Relaxed surfaces of MoC2Zr4N2Ta (Pmma)

Miller indices refer to the conventional cell with roughly a = 4.7 Å, b = 4.7 Å, c = 12.6 Å. A slab's termination, or an adsorbate's site, needn't be the most stable one. Unless it was free, the lattice is the bulk crystal's, which may come from another functional.

A (001) slab with H added as an adsorbate (C8HMo4N8Ta4Zr16), relaxed in r2SCAN with the first 20 atoms held:
41
Lattice="4.68 4.6864 0 -4.68 4.6864 0 0 0 25.161" pbc="T T F"
N 0 1.172 6.275
N -2.34 3.515 6.278
N 2.34 3.515 6.278
N 0 5.858 6.275
Zr 0 3.515 6.399
Zr -2.34 5.858 6.384
Zr 2.34 5.858 6.384
Zr 0 8.201 6.399
C 0 3.515 8.526
C -2.34 5.858 8.507
C 2.34 5.858 8.507
C 0 8.201 8.526
Zr 0 1.172 8.614
Zr -2.34 3.515 8.622
Zr 2.34 3.515 8.622
Zr 0 5.858 8.614
Mo 0 3.515 10.682
Ta -2.34 5.858 10.704
Ta 2.34 5.858 10.704
Mo 0 8.201 10.682
Mo 0 1.172 11.944
Ta -2.34 3.515 11.952
Ta 2.34 3.515 11.952
Mo 0 5.858 11.964
C 0 1.172 14.089
C -2.339 3.516 14.147
Zr 0.001 3.499 14.069
C 2.341 3.514 14.147
Zr -2.354 5.858 14.061
C 0.001 5.858 14.105
Zr 2.355 5.858 14.061
Zr 0.001 8.217 14.069
Zr -2.338 3.516 16.299
Zr 2.342 3.513 16.299
N -2.316 5.858 16.349
Zr 0.002 5.858 16.252
Zr -0.001 1.172 16.424
N 0.001 3.537 16.354
N 2.32 5.858 16.351
N 0.001 8.179 16.354
H 0.01 1.172 18.368

A (001) slab with H added as an adsorbate (C8HMo4N8Ta4Zr16), relaxed in r2SCAN with the first 20 atoms held:
41
Lattice="4.68 4.6864 0 -4.68 4.6864 0 0 0 25.161" pbc="T T F"
N 0 1.172 6.275
N -2.34 3.515 6.278
N 2.34 3.515 6.278
N 0 5.858 6.275
Zr 0 3.515 6.399
Zr -2.34 5.858 6.384
Zr 2.34 5.858 6.384
Zr 0 8.201 6.399
C 0 3.515 8.526
C -2.34 5.858 8.507
C 2.34 5.858 8.507
C 0 8.201 8.526
Zr 0 1.172 8.614
Zr -2.34 3.515 8.622
Zr 2.34 3.515 8.622
Zr 0 5.858 8.614
Mo 0 3.515 10.682
Ta -2.34 5.858 10.704
Ta 2.34 5.858 10.704
Mo 0 8.201 10.682
Mo 0.004 1.172 11.988
Ta -2.34 3.52 11.968
Ta 2.34 3.51 11.968
Mo -0.004 5.858 11.988
Zr 0 3.515 14.048
Zr -2.34 5.858 14.03
Zr 2.34 5.858 14.008
Zr 0 8.201 14.048
C 0.001 1.172 14.139
C -0.001 5.858 14.139
C -2.34 3.518 14.158
C 2.34 3.511 14.158
Zr -0.065 1.172 16.25
Zr 0.065 5.858 16.25
Zr -2.34 3.448 16.265
Zr 2.34 3.582 16.265
N 0 3.515 16.402
N 2.34 5.858 16.374
N 0 8.201 16.402
N -2.34 5.858 16.525
H -2.34 5.858 17.556
